Relaxed surfaces of ScPt2Si (Pnma)

Miller indices refer to the conventional cell with roughly a = 7.0 Å, b = 6.8 Å, c = 5.3 Å. A slab's termination, or an adsorbate's site, needn't be the most stable one. Unless it was free, the lattice is the bulk crystal's, which may come from another functional.

A (110) slab (20 Pt, 10 Sc and 10 Si atoms), relaxed in r2SCAN:
40
Lattice="5.2868 0 0 0 9.8474 0 0 0 25.8802" pbc="T T F"
Si 3.37 6.797 7.478
Pt 4.805 8.662 7.72
Pt 3.119 4.432 7.976
Sc 3.348 1.586 8.081
Pt 0.743 3.106 8.203
Sc 0.758 6.074 8.19
Si 0.722 0.747 8.452
Pt 2.155 8.587 8.534
Si 4.611 4.281 9.814
Pt 3.109 6.279 10.02
Sc 4.57 8.827 10.339
Pt 4.754 1.832 10.425
Pt 2.087 0.675 10.546
Sc 1.941 3.619 10.614
Pt 0.466 6.084 11.023
Si 1.927 8.084 11.039
Si 3.284 1.783 12.365
Pt 4.765 3.776 12.377
Sc 3.297 6.268 12.828
Pt 3.09 9.168 12.889
Pt 0.447 8.023 12.991
Sc 0.654 1.076 13.052
Pt 2.122 3.568 13.504
Si 0.641 5.561 13.515
Si 4.57 9.107 14.842
Pt 3.11 1.26 14.858
Sc 4.585 3.725 15.266
Pt 4.73 6.668 15.335
Pt 2.111 5.511 15.455
Sc 1.926 8.365 15.541
Pt 0.465 1.065 15.861
Si 1.968 3.063 16.066
Pt 4.799 8.604 17.346
Si 3.365 6.597 17.428
Sc 3.401 1.27 17.69
Pt 3.386 4.238 17.677
Sc 0.705 5.757 17.799
Pt 0.475 2.912 17.904
Pt 2.162 8.529 18.16
Si 0.727 0.547 18.402

A (110) slab with Pt6Si2 beyond the crystal's formula (42 Pt, 18 Sc and 20 Si atoms), relaxed in r2SCAN:
80
Lattice="9.8474 0 0 0 10.5737 0 0 0 25.8802" pbc="T T F"
Si 6.782 2.146 7.588
Pt 9.019 5.887 7.604
Pt 8.592 0.591 7.726
Si 6.731 6.666 7.821
Pt 4.444 7.651 7.911
Pt 4.378 1.944 7.981
Sc 1.53 7.293 7.995
Sc 1.511 1.897 8.082
Pt 3.166 4.338 8.107
Pt 6.012 4.396 8.237
Pt 3.037 9.931 8.157
Sc 6.123 9.859 8.222
Si 0.655 9.868 8.446
Si 0.888 4.564 8.532
Pt 8.525 8.422 8.543
Pt 8.608 3.292 8.647
Si 4.424 5.888 9.516
Si 4.24 0.629 9.89
Pt 6.245 2.182 10.072
Pt 6.249 7.546 10.052
Pt 2.015 5.877 10.314
Sc 8.861 6.013 10.263
Pt 1.78 0.528 10.438
Sc 8.8 0.783 10.358
Pt 0.688 8.466 10.517
Sc 3.624 8.542 10.549
Pt 0.701 3.214 10.595
Sc 3.605 3.379 10.637
Pt 6.053 4.871 11.029
Si 8.112 8.676 11.03
Pt 6.08 10.15 11.024
Si 8.073 3.416 11.07
Si 1.805 7.261 12.324
Pt 3.732 0.485 12.387
Si 1.776 1.997 12.407
Pt 3.753 5.787 12.455
Sc 6.298 7.269 12.825
Pt 9.209 7.447 12.837
Sc 6.265 1.969 12.867
Pt 9.148 2.224 12.912
Sc 1.083 4.645 13.047
Pt 7.992 4.846 13.015
Sc 1.038 9.873 13.017
Pt 8.026 10.112 12.996
Pt 3.622 3.126 13.451
Si 5.562 4.632 13.522
Pt 3.575 8.432 13.483
Si 5.549 9.917 13.508
Si 9.105 0.759 14.82
Pt 1.285 2.215 14.843
Si 9.086 6.038 14.838
Pt 1.257 7.501 14.871
Pt 6.63 0.565 15.307
Sc 3.728 0.728 15.27
Sc 3.732 5.894 15.303
Pt 6.669 5.831 15.35
Pt 5.543 8.445 15.44
Sc 8.385 8.693 15.52
Pt 5.37 3.243 15.561
Sc 8.336 3.381 15.628
Pt 1.082 4.891 15.828
Pt 1.1 10.11 15.807
Si 3.1 8.551 15.996
Si 2.936 3.253 16.324
Pt 8.588 0.666 17.232
Pt 8.659 5.78 17.343
Si 6.46 1.931 17.36
Si 6.682 7.224 17.436
Pt 1.337 1.773 17.642
Sc 1.219 7.202 17.659
Pt 4.301 7.283 17.729
Pt 4.176 1.714 17.77
Sc 5.832 9.829 17.796
Sc 5.807 4.657 17.886
Pt 2.97 9.882 17.897
Pt 2.903 4.991 17.954
Si 0.606 4.039 18.072
Pt 8.593 8.533 18.146
Pt 8.17 3.252 18.298
Si 0.568 10.089 18.281

A (110) slab with Pt6Si2 beyond the crystal's formula (42 Pt, 18 Sc and 20 Si atoms), relaxed in r2SCAN:
80
Lattice="9.8474 0 0 0 10.5737 0 0 0 25.8802" pbc="T T F"
Si 6.929 1.854 7.515
Si 6.852 7.224 7.548
Pt 8.898 0.47 7.664
Pt 8.617 5.722 7.706
Pt 4.525 2.052 7.93
Pt 4.53 7.517 7.874
Sc 1.588 1.951 8.075
Pt 3.264 9.984 8.064
Pt 3.188 4.441 8.216
Sc 6.159 4.455 8.225
Sc 6.127 9.861 8.224
Pt 1.918 7.531 8.253
Si 0.87 9.639 8.395
Pt 8.682 3.124 8.506
Si 0.837 4.708 8.457
Pt 8.491 8.524 8.653
Si 4.329 5.918 9.782
Si 4.298 0.691 9.851
Pt 6.337 2.157 10.008
Pt 6.232 7.434 10.021
Sc 8.871 0.686 10.283
Sc 8.834 6.009 10.326
Pt 1.885 0.543 10.399
Pt 1.893 5.82 10.397
Pt 0.706 3.201 10.532
Sc 3.499 8.592 10.453
Sc 3.628 3.328 10.613
Pt 0.596 8.608 10.622
Si 8.119 3.343 11.032
Pt 6.091 4.779 11.05
Pt 6.021 10.067 11.029
Si 8.043 8.638 11.079
Si 1.783 7.309 12.321
Pt 3.764 0.511 12.406
Si 1.78 1.994 12.36
Pt 3.785 5.812 12.39
Sc 6.248 7.279 12.833
Sc 6.255 2.003 12.858
Pt 9.181 2.152 12.87
Pt 9.189 7.463 12.884
Sc 1.118 4.64 13.013
Pt 8.049 4.795 12.996
Pt 7.958 10.108 13.01
Sc 1.054 9.926 13.057
Pt 3.555 3.163 13.507
Si 5.565 4.657 13.534
Pt 3.571 8.448 13.461
Si 5.548 9.934 13.546
Si 9.059 0.701 14.85
Si 9.157 5.989 14.801
Pt 1.323 7.415 14.824
Pt 1.245 2.14 14.86
Pt 6.747 5.947 15.239
Sc 3.701 0.689 15.278
Pt 6.634 0.566 15.365
Sc 3.852 5.94 15.416
Pt 5.454 3.183 15.479
Pt 5.454 8.464 15.484
Sc 8.37 3.364 15.56
Sc 8.308 8.612 15.585
Pt 1.129 4.797 15.851
Pt 0.989 10.076 15.877
Si 3.035 8.614 16.008
Si 3.021 3.276 16.121
Pt 8.698 5.868 17.217
Pt 8.507 0.479 17.393
Si 6.509 2.081 17.434
Si 6.477 6.988 17.468
Pt 5.43 4.882 17.628
Sc 1.21 7.218 17.641
Sc 1.19 1.804 17.669
Pt 4.163 1.789 17.671
Pt 4.083 7.341 17.802
Sc 5.763 9.883 17.807
Pt 2.817 9.974 17.937
Pt 2.82 4.883 18.011
Pt 8.581 3.078 18.176
Pt 8.296 8.391 18.206
Si 0.501 4.579 18.325
Si 0.414 9.78 18.375

A (110) slab with Si2 beyond the crystal's formula (32 Pt, 16 Sc and 18 Si atoms), relaxed in r2SCAN:
66
Lattice="9.8474 0 0 0 10.5737 0 0 0 26.0733" pbc="T T F"
Si 1.142 4.504 7.523
Si 4.326 0.734 8.788
Si 4.385 6.079 8.851
Pt 6.252 7.497 9.023
Pt 6.165 2.193 9.054
Pt 2.013 5.924 9.113
Pt 1.957 0.498 9.252
Pt 0.563 3.239 9.33
Sc 8.975 0.737 9.405
Sc 8.884 6.052 9.391
Sc 3.608 3.417 9.521
Pt 0.654 8.649 9.492
Sc 3.585 8.716 9.524
Si 8.151 8.702 9.842
Si 8.102 3.375 9.854
Pt 6.115 4.83 9.857
Pt 6.107 10.114 9.882
Si 1.747 1.956 11.117
Si 1.778 7.262 11.18
Pt 3.754 0.485 11.331
Pt 3.729 5.78 11.309
Sc 6.309 7.253 11.644
Sc 6.291 1.968 11.657
Pt 9.202 2.152 11.781
Pt 9.23 7.401 11.782
Sc 1.072 4.595 11.878
Pt 8.025 4.769 11.889
Sc 1.082 9.887 11.907
Pt 8.028 10.031 11.908
Pt 3.534 3.14 12.281
Si 5.548 4.627 12.344
Pt 3.546 8.44 12.336
Si 5.567 9.901 12.35
Si 9.12 0.673 13.724
Pt 1.295 2.133 13.737
Si 9.139 5.947 13.729
Pt 1.307 7.433 13.793
Pt 6.66 0.542 14.165
Sc 3.758 0.687 14.167
Pt 6.663 5.805 14.184
Sc 3.768 5.979 14.196
Pt 5.458 3.173 14.291
Pt 5.486 8.422 14.292
Sc 8.379 3.32 14.429
Sc 8.397 8.606 14.416
Pt 1.087 10.089 14.742
Pt 1.111 4.794 14.764
Si 3.062 3.311 14.893
Si 3.093 8.618 14.957
Pt 8.581 0.46 16.192
Si 6.536 1.872 16.231
Pt 8.572 5.744 16.216
Si 6.586 7.199 16.219
Sc 1.255 1.858 16.549
Pt 4.186 1.925 16.581
Sc 1.232 7.157 16.552
Sc 5.804 4.522 16.682
Pt 4.277 7.335 16.743
Sc 5.713 9.836 16.669
Pt 2.883 10.075 16.821
Pt 2.827 4.649 16.96
Pt 8.523 8.38 17.019
Pt 8.436 3.077 17.05
Si 0.455 4.495 17.223
Si 0.514 9.84 17.286
Si 3.699 6.07 18.551

A (110) slab with Pt4Si4 beyond the crystal's formula (40 Pt, 18 Sc and 22 Si atoms), relaxed in r2SCAN:
80
Lattice="9.8474 0 0 0 10.5737 0 0 0 25.8802" pbc="T T F"
Si 6.828 1.878 7.491
Pt 8.724 0.477 7.639
Pt 8.518 5.661 7.634
Si 6.781 7.204 7.558
Pt 4.473 2.034 7.95
Pt 4.402 7.466 8.011
Sc 1.579 1.925 8.07
Pt 3.134 4.386 8.248
Sc 6.074 4.448 8.173
Sc 6.07 9.85 8.205
Pt 3.172 9.951 8.213
Si 0.744 4.596 8.384
Si 0.73 9.79 8.371
Si 2.083 7.738 8.507
Pt 8.634 3.09 8.556
Pt 8.469 8.511 8.646
Si 4.316 5.894 9.813
Si 4.309 0.693 9.883
Pt 6.3 2.182 10.028
Pt 6.239 7.467 10.063
Pt 1.797 5.912 10.198
Sc 8.785 5.992 10.236
Sc 8.834 0.698 10.293
Pt 1.82 0.512 10.415
Pt 0.722 3.217 10.538
Pt 0.737 8.493 10.518
Sc 3.639 3.317 10.645
Sc 3.722 8.625 10.759
Si 8.114 3.348 11.041
Pt 6.116 4.805 11.025
Pt 6.102 10.113 11.047
Si 8.097 8.632 11.068
Pt 3.724 5.787 12.271
Pt 3.775 0.532 12.381
Si 1.793 1.987 12.371
Si 1.8 7.269 12.357
Pt 9.217 7.43 12.827
Sc 6.289 1.987 12.869
Pt 9.162 2.164 12.869
Sc 6.309 7.257 12.861
Sc 1.043 4.612 12.98
Pt 7.995 4.799 13.033
Sc 1.038 9.916 13.046
Pt 8.005 10.086 13.028
Si 5.53 4.623 13.489
Pt 3.565 8.453 13.535
Si 5.559 9.924 13.54
Pt 3.605 3.16 13.581
Pt 1.226 2.154 14.834
Si 9.097 5.989 14.799
Si 9.073 0.703 14.854
Pt 1.233 7.476 14.859
Sc 3.613 5.974 15.104
Sc 3.703 0.673 15.252
Pt 6.593 5.84 15.34
Pt 6.64 0.586 15.362
Pt 5.538 8.441 15.476
Sc 8.391 3.351 15.613
Sc 8.365 8.624 15.606
Pt 5.535 3.266 15.66
Pt 1.101 4.817 15.803
Pt 1.039 10.114 15.87
Si 3.022 3.25 16.04
Si 3.037 8.617 16.024
Pt 8.718 5.864 17.215
Pt 8.556 0.438 17.363
Si 5.262 5.091 17.354
Si 6.597 1.967 17.494
Si 6.62 7.141 17.508
Pt 4.208 1.753 17.633
Sc 1.269 1.809 17.701
Sc 1.276 7.206 17.692
Pt 4.177 7.298 17.669
Sc 5.776 9.862 17.815
Pt 2.946 4.813 17.853
Pt 2.873 9.976 17.939
Pt 8.67 3.029 18.214
Pt 8.48 8.396 18.249
Si 0.567 4.562 18.309
Si 0.521 9.811 18.421

A (110) slab with Pt2Si4 beyond the crystal's formula (34 Pt, 16 Sc and 20 Si atoms), relaxed in r2SCAN:
70
Lattice="9.8474 0 0 0 10.5737 0 0 0 28.3417" pbc="T T F"
Si 5.818 4.314 8.743
Si 0.63 4.693 8.673
Pt 8.207 4.064 8.922
Si 4.363 5.977 9.746
Si 4.322 0.701 9.853
Pt 6.062 2.236 9.99
Pt 1.952 5.853 10.204
Pt 6.17 7.477 10.169
Pt 1.988 0.463 10.347
Pt 0.613 3.143 10.443
Sc 8.988 0.702 10.468
Sc 3.506 3.41 10.551
Sc 8.816 6.099 10.552
Pt 0.603 8.679 10.626
Sc 3.585 8.66 10.622
Si 8.09 8.717 10.972
Pt 6.109 10.157 10.992
Si 8.094 3.306 11.133
Pt 6.128 4.842 11.193
Si 1.76 1.921 12.235
Si 1.757 7.244 12.237
Pt 3.651 5.733 12.401
Pt 3.761 0.463 12.451
Sc 6.24 1.952 12.766
Sc 6.288 7.245 12.786
Pt 9.24 2.09 12.893
Pt 9.243 7.461 12.943
Sc 1.094 9.869 13.046
Pt 8.007 10.027 13.047
Sc 1.094 4.561 13.051
Pt 8.096 4.777 13.063
Pt 3.524 3.104 13.385
Pt 3.56 8.389 13.42
Si 5.489 4.612 13.514
Si 5.57 9.896 13.479
Si 9.199 5.962 14.828
Si 9.118 0.678 14.863
Pt 1.28 2.184 14.922
Pt 1.316 7.469 14.957
Pt 6.681 0.547 15.295
Sc 3.747 0.705 15.296
Pt 6.592 5.797 15.279
Sc 3.747 6.013 15.291
Pt 5.444 3.113 15.398
Pt 5.448 8.484 15.449
Sc 8.4 3.329 15.556
Sc 8.448 8.622 15.575
Pt 1.19 4.841 15.941
Pt 1.079 10.111 15.891
Si 3.084 3.329 16.104
Si 3.08 8.653 16.107
Pt 8.56 5.732 17.148
Si 6.593 7.267 17.209
Pt 8.578 0.417 17.349
Si 6.598 1.857 17.37
Sc 1.255 1.914 17.72
Pt 4.238 1.894 17.716
Sc 5.872 4.475 17.789
Sc 1.334 7.164 17.79
Pt 4.227 7.431 17.898
Sc 5.7 9.871 17.873
Pt 2.852 10.11 17.995
Pt 2.888 4.721 18.138
Pt 8.518 3.097 18.172
Pt 8.626 8.337 18.352
Si 0.519 9.872 18.489
Si 0.477 4.596 18.595
Pt 6.481 6.509 19.419
Si 8.87 6.26 19.598
Si 4.21 5.88 19.669

A (110) slab with Pt4Sc2 beyond the crystal's formula (40 Pt, 20 Sc and 18 Si atoms), relaxed in r2SCAN:
78
Lattice="5.2868 0 0 0 19.6948 0 0 0 25.8802" pbc="T T F"
Si 3.352 6.817 7.47
Pt 4.785 8.686 7.712
Pt 3.07 4.437 7.98
Pt 4.619 18.448 7.959
Sc 3.216 1.656 8.096
Sc 3.322 11.302 8.1
Pt 0.689 3.084 8.19
Sc 0.735 6.072 8.185
Pt 0.607 13.023 8.216
Pt 3.094 14 8.157
Sc 0.914 16.046 8.31
Si 0.599 0.701 8.396
Pt 2.13 8.605 8.53
Si 0.692 10.627 8.48
Pt 2.073 18.542 8.601
Pt 3.33 16.3 9.74
Si 4.594 4.297 9.817
Si 4.665 14.247 9.894
Pt 3.104 6.295 9.996
Sc 4.586 8.83 10.337
Pt 4.738 1.814 10.384
Pt 4.784 11.656 10.458
Sc 4.611 18.724 10.485
Pt 2.062 0.768 10.598
Sc 1.931 3.651 10.619
Pt 2.107 10.524 10.569
Sc 1.975 13.399 10.588
Pt 0.463 6.098 11.035
Si 1.939 8.086 11.04
Si 1.98 17.954 10.983
Pt 0.65 15.944 11.071
Pt 4.774 3.76 12.348
Pt 4.796 13.647 12.347
Si 3.3 1.801 12.378
Si 3.336 11.621 12.372
Sc 3.359 16.097 12.711
Sc 3.31 6.236 12.794
Pt 3.129 9.134 12.876
Pt 3.103 18.997 12.881
Pt 0.46 8.041 12.999
Pt 0.485 17.905 13.004
Sc 0.666 1.108 13.086
Sc 0.716 10.942 13.17
Pt 2.131 3.584 13.532
Si 0.657 5.543 13.502
Pt 2.153 13.392 13.533
Si 0.692 15.417 13.508
Pt 3.106 1.246 14.845
Pt 3.293 11.095 14.809
Si 4.582 18.953 14.84
Si 4.623 9.085 14.897
Sc 4.574 3.693 15.261
Pt 4.705 6.575 15.282
Sc 4.618 13.64 15.292
Pt 4.751 16.515 15.311
Sc 1.967 8.315 15.395
Pt 2.141 15.383 15.422
Pt 2.094 5.53 15.496
Sc 1.943 18.209 15.543
Pt 0.461 1.048 15.884
Si 2.021 12.792 15.986
Si 1.951 3.047 16.063
Pt 0.686 10.739 16.14
Pt 4.716 8.497 17.279
Si 3.336 16.411 17.4
Pt 4.773 18.434 17.35
Si 3.242 6.642 17.484
Sc 3.558 10.993 17.571
Sc 3.378 1.272 17.695
Pt 3.332 4.26 17.691
Pt 0.451 13.038 17.723
Pt 3.25 14.016 17.664
Sc 0.573 5.688 17.784
Sc 0.679 15.737 17.78
Pt 0.426 2.906 17.9
Pt 1.975 8.591 17.921
Pt 2.141 18.353 18.169
Si 0.708 0.527 18.41

A (110) slab with Pt8Si8 beyond the crystal's formula (40 Pt, 16 Sc and 24 Si atoms), relaxed in r2SCAN:
80
Lattice="5.2868 0 0 0 19.6948 0 0 0 25.8802" pbc="T T F"
Si 3.476 16.576 7.508
Pt 4.004 9.478 7.739
Pt 4.866 18.46 7.806
Pt 3.361 14.148 7.996
Si 4.801 7.157 8.133
Sc 3.36 1.282 8.156
Pt 3.024 3.962 8.202
Si 3.006 11.698 8.205
Pt 0.875 13.112 8.228
Sc 0.874 15.929 8.187
Pt 0.413 3.095 8.277
Si 0.521 10.787 8.336
Si 1.175 5.452 8.442
Pt 2.209 18.408 8.546
Si 0.712 0.719 8.596
Pt 1.411 8.596 8.587
Pt 3.105 6.497 9.637
Si 4.484 4.418 9.921
Si 4.727 14.25 9.901
Pt 3.137 16.117 10.015
Pt 4.675 11.834 10.278
Sc 4.481 9.038 10.354
Pt 2.066 10.661 10.436
Sc 4.595 18.629 10.446
Pt 4.75 1.674 10.593
Pt 2.09 0.605 10.659
Sc 1.841 3.431 10.695
Sc 2.054 13.562 10.655
Pt 0.541 6.127 10.901
Si 1.863 8.211 10.955
Pt 0.523 15.979 11.097
Si 1.957 17.908 11.113
Pt 4.616 3.827 12.281
Si 3.35 11.653 12.316
Pt 4.85 13.619 12.397
Si 3.264 1.767 12.517
Sc 3.284 6.325 12.614
Pt 3.081 9.217 12.773
Pt 0.413 8.06 12.882
Sc 3.347 16.09 12.887
Sc 0.704 10.948 12.994
Pt 3.057 18.979 12.999
Pt 0.438 17.821 13.107
Sc 0.641 1.018 13.266
Si 0.621 5.577 13.363
Pt 2.207 13.419 13.483
Pt 1.973 3.517 13.599
Si 0.706 15.386 13.564
Si 4.6 9.131 14.767
Pt 3.166 11.059 14.784
Si 4.506 18.827 14.926
Pt 3.184 1.217 14.979
Sc 4.485 3.913 15.185
Pt 4.734 6.739 15.221
Sc 4.697 13.477 15.225
Pt 2.107 5.67 15.287
Sc 1.952 8.409 15.434
Pt 4.709 16.378 15.445
Sc 1.838 18.001 15.526
Pt 2.032 15.204 15.602
Pt 0.493 10.922 15.865
Si 1.841 2.926 15.959
Si 2.083 12.788 15.979
Pt 0.461 0.847 16.243
Si 3.356 6.625 17.284
Pt 4.852 8.631 17.334
Pt 4.054 18.443 17.293
Si 3.818 1.892 17.438
Si 3.165 16.252 17.544
Pt 3.057 4.249 17.603
Si 2.157 0.187 17.747
Pt 0.381 3.382 17.679
Sc 0.716 6.062 17.724
Sc 3.518 11.11 17.694
Pt 3.519 13.927 17.652
Si 0.362 15.341 17.675
Pt 0.717 12.891 17.884
Pt 2.223 8.579 18.074
Pt 1.361 17.561 18.141
Si 0.832 10.462 18.372

A (110) slab with Pt12Si4 beyond the crystal's formula (44 Pt, 16 Sc and 20 Si atoms), relaxed in r2SCAN:
80
Lattice="9.8474 0 0 0 10.5737 0 0 0 25.8802" pbc="T T F"
Si 6.915 2.116 7.611
Pt 8.781 0.617 7.678
Pt 9.213 6.164 7.81
Pt 4.536 1.85 7.884
Si 6.808 6.595 7.899
Pt 4.51 7.568 7.868
Pt 3.21 9.967 8.033
Sc 1.568 1.887 8.059
Pt 3.217 4.216 8.071
Pt 6.006 4.357 8.195
Pt 1.776 7.59 8.173
Sc 6.133 9.839 8.171
Si 0.79 9.714 8.378
Si 0.974 4.631 8.51
Pt 8.651 3.399 8.631
Pt 8.451 8.598 8.621
Si 4.459 5.827 9.483
Si 4.255 0.654 9.859
Pt 6.297 2.188 10.064
Pt 6.229 7.538 10.065
Sc 8.833 0.749 10.297
Pt 2.118 5.816 10.326
Sc 8.879 6.001 10.345
Pt 1.854 0.55 10.388
Sc 3.526 8.514 10.395
Pt 0.719 3.219 10.58
Sc 3.606 3.345 10.622
Pt 0.608 8.643 10.626
Pt 6.051 4.852 11.031
Pt 6.036 10.142 10.991
Si 8.111 3.386 11.066
Si 8.075 8.68 11.079
Si 1.807 7.27 12.257
Pt 3.717 0.442 12.43
Si 1.767 1.968 12.39
Pt 3.751 5.742 12.523
Sc 6.271 7.25 12.822
Pt 9.25 7.421 12.837
Sc 6.255 1.953 12.87
Pt 9.177 2.16 12.889
Sc 1.12 4.627 13.029
Pt 7.992 4.79 13.013
Sc 1.027 9.868 13.04
Pt 7.948 10.087 13.019
Pt 3.616 3.08 13.417
Pt 3.586 8.392 13.43
Si 5.538 9.901 13.536
Si 5.572 4.615 13.574
Si 9.054 0.739 14.831
Si 9.125 6.035 14.789
Pt 1.273 2.199 14.866
Pt 1.299 7.486 14.881
Pt 6.741 5.981 15.229
Pt 6.601 0.577 15.338
Sc 3.718 0.702 15.291
Sc 8.314 3.367 15.548
Sc 3.822 5.854 15.45
Pt 5.469 8.46 15.493
Pt 5.27 3.186 15.561
Sc 8.345 8.667 15.573
Pt 1.114 4.886 15.808
Pt 1.028 10.105 15.824
Si 3.078 8.572 15.998
Si 2.9 3.188 16.383
Pt 8.734 5.956 17.242
Pt 8.538 0.766 17.267
Si 6.378 2.008 17.407
Si 6.55 7.067 17.48
Pt 1.35 1.704 17.689
Pt 5.58 4.943 17.715
Sc 1.208 7.189 17.694
Pt 4.13 1.577 17.818
Pt 4.134 7.32 17.832
Sc 5.781 9.821 17.824
Si 0.557 3.943 17.98
Pt 2.847 4.924 18
Pt 2.816 9.771 17.978
Pt 8.003 3.533 18.09
Pt 8.405 8.548 18.195
Si 0.431 10.046 18.272

A (110) slab with Pt8Si8 beyond the crystal's formula (40 Pt, 16 Sc and 24 Si atoms), relaxed in r2SCAN:
80
Lattice="5.2868 0 0 0 19.6948 0 0 0 25.8802" pbc="T T F"
Si 3.652 7.136 7.446
Pt 5.061 9.049 7.647
Si 3.694 17.559 7.641
Pt 3.428 4.738 7.664
Pt 4.166 0.208 7.878
Si 3.128 2.4 7.888
Pt 0.894 3.422 8.071
Sc 0.982 6.276 8.124
Pt 2.904 12.985 8.321
Pt 0.295 13.313 8.266
Sc 0.664 16.021 8.258
Si 3.792 10.847 8.447
Si 0.949 1.075 8.489
Pt 2.348 8.817 8.526
Si 1.157 11.026 8.467
Pt 1.746 18.544 8.607
Si 4.652 4.49 9.721
Pt 3.074 16.279 9.696
Pt 3.178 6.389 9.864
Pt 4.416 2.058 10.008
Si 4.337 14.31 9.959
Sc 4.742 8.827 10.344
Sc 4.44 18.851 10.354
Pt 4.767 11.585 10.526
Sc 1.957 3.675 10.578
Pt 1.807 0.732 10.688
Pt 2.081 10.571 10.702
Sc 1.741 13.441 10.742
Pt 0.571 6.132 10.99
Si 2.057 8.129 11.029
Si 1.773 17.976 10.999
Pt 0.453 15.976 11.077
Pt 4.755 3.702 12.213
Si 3.257 1.795 12.307
Pt 4.704 13.657 12.351
Si 3.299 11.7 12.505
Sc 3.336 6.263 12.742
Sc 3.253 16.117 12.681
Pt 3.075 19.014 12.786
Pt 3.223 9.159 12.887
Pt 0.58 8.033 12.993
Sc 0.692 10.928 13.139
Pt 0.432 17.872 13.094
Sc 0.61 1.074 13.199
Si 0.656 5.491 13.375
Pt 2.061 3.535 13.529
Si 0.613 15.396 13.573
Pt 2.112 13.489 13.667
Pt 3.096 1.216 14.803
Si 4.701 9.063 14.851
Pt 3.215 11.059 14.891
Si 4.416 18.91 14.881
Sc 4.384 3.751 15.139
Pt 4.724 6.62 15.179
Pt 4.45 16.459 15.192
Sc 4.6 13.516 15.302
Pt 2.124 5.606 15.354
Sc 2.099 8.364 15.536
Sc 1.797 18.035 15.526
Si 1.693 2.881 15.921
Pt 1.773 15.133 15.872
Pt 0.535 10.802 16.016
Pt 0.431 0.912 16.184
Si 2.008 12.701 16.159
Pt 4.389 18.342 17.273
Si 3.801 6.165 17.413
Si 1.148 6.344 17.433
Pt 4.992 8.374 17.354
Si 3.593 16.116 17.391
Sc 3.308 1.17 17.623
Pt 2.939 3.878 17.614
Pt 0.26 4.206 17.559
Sc 3.626 10.915 17.757
Pt 3.538 13.77 17.809
Si 0.485 14.792 17.992
Pt 1.522 16.983 18.002
Pt 2.418 8.142 18.233
Pt 0.785 12.454 18.217
Si 1.05 19.327 18.239
Si 1.009 10.056 18.434

A (110) slab with Pt6Sc2 beyond the crystal's formula (42 Pt, 20 Sc and 18 Si atoms), relaxed in r2SCAN:
80
Lattice="9.8474 0 0 0 10.5737 0 0 0 25.8802" pbc="T T F"
Pt 6.717 7.247 7.113
Si 6.8 1.942 7.508
Pt 8.642 0.483 7.706
Pt 8.869 5.852 7.777
Pt 4.459 2.221 7.975
Sc 1.634 1.942 8.07
Sc 1.577 7.247 8.104
Pt 4.236 7.404 8.066
Pt 3.163 4.582 8.202
Sc 6.15 4.665 8.207
Sc 6.118 9.699 8.151
Pt 3.116 9.872 8.175
Pt 8.594 3.17 8.527
Si 0.808 4.529 8.506
Pt 8.692 8.397 8.538
Si 0.748 9.886 8.462
Si 4.304 0.671 9.764
Si 4.272 5.931 9.897
Pt 6.283 2.209 10.025
Pt 6.278 7.449 9.989
Sc 8.819 0.726 10.318
Pt 1.84 0.524 10.418
Pt 1.809 5.793 10.446
Sc 8.837 5.997 10.381
Pt 0.678 3.158 10.556
Sc 3.614 3.311 10.625
Pt 0.704 8.483 10.582
Sc 3.604 8.644 10.64
Pt 6.091 10.098 10.949
Si 8.101 3.36 11.046
Pt 6.108 4.831 11.019
Si 8.103 8.643 11.011
Pt 3.792 0.505 12.355
Si 1.789 1.974 12.377
Pt 3.757 5.778 12.389
Si 1.774 7.264 12.396
Sc 6.289 1.961 12.821
Sc 6.257 7.262 12.767
Pt 9.177 2.166 12.88
Pt 9.164 7.469 12.9
Pt 8.036 4.818 13.019
Pt 8.002 10.105 12.96
Sc 1.075 4.603 13.111
Sc 1.066 9.906 13.062
Pt 3.581 3.133 13.504
Si 5.562 4.626 13.503
Pt 3.56 8.438 13.511
Si 5.564 9.902 13.486
Si 9.081 0.707 14.825
Pt 1.242 2.18 14.885
Si 9.097 6.008 14.877
Pt 1.245 7.46 14.902
Sc 3.727 0.66 15.24
Pt 6.672 0.506 15.326
Pt 6.637 5.854 15.297
Sc 3.736 6.008 15.252
Pt 5.538 3.146 15.442
Sc 8.372 3.353 15.518
Pt 5.501 8.461 15.456
Sc 8.354 8.654 15.542
Pt 1.074 4.811 15.896
Pt 1.046 10.129 15.852
Si 3.076 3.285 15.991
Si 3.033 8.604 16.107
Pt 8.496 5.753 17.344
Pt 8.602 0.531 17.357
Si 6.542 1.882 17.375
Si 6.592 7.249 17.419
Pt 4.187 1.936 17.681
Sc 1.201 2.016 17.685
Sc 1.214 7.066 17.716
Pt 4.221 7.231 17.7
Sc 5.776 4.609 17.777
Pt 3.115 4.755 17.821
Sc 5.695 9.872 17.808
Pt 2.877 10.156 17.895
Pt 8.324 3.208 18.117
Pt 8.548 8.419 18.16
Si 0.545 9.875 18.385
Pt 0.631 4.608 18.763

A (110) slab with Pt4Sc2 beyond the crystal's formula (20 Pt, 10 Sc and 8 Si atoms), relaxed in r2SCAN:
38
Lattice="5.2868 0 0 0 9.8474 0 0 0 25.8661" pbc="T T F"
Pt 4.559 8.615 7.963
Sc 3.157 1.515 8.114
Pt 0.572 3.156 8.205
Pt 3.051 4.174 8.151
Sc 0.897 6.19 8.293
Si 0.536 0.735 8.376
Pt 2.003 8.717 8.592
Pt 3.341 6.493 9.679
Si 4.651 4.431 9.876
Pt 4.76 1.8 10.399
Sc 4.642 8.907 10.484
Pt 2.076 0.764 10.633
Sc 1.965 3.598 10.592
Si 2.002 8.106 10.971
Pt 0.653 6.119 11.076
Pt 4.811 3.788 12.301
Si 3.364 1.796 12.375
Sc 3.385 6.222 12.656
Pt 3.142 9.109 12.86
Pt 0.499 8.082 13.006
Sc 0.742 1.122 13.21
Si 0.72 5.548 13.491
Pt 2.167 3.556 13.565
Pt 3.297 1.225 14.79
Si 4.646 9.085 14.895
Pt 4.719 6.579 15.233
Sc 4.608 3.746 15.274
Sc 1.999 8.284 15.382
Pt 2.117 5.544 15.467
Si 2.008 2.912 15.99
Pt 0.697 0.851 16.188
Pt 4.646 8.474 17.274
Si 3.179 6.609 17.49
Sc 3.54 1.154 17.573
Pt 0.408 3.17 17.715
Pt 3.216 4.188 17.661
Sc 0.513 5.829 17.752
Pt 1.916 8.576 17.903
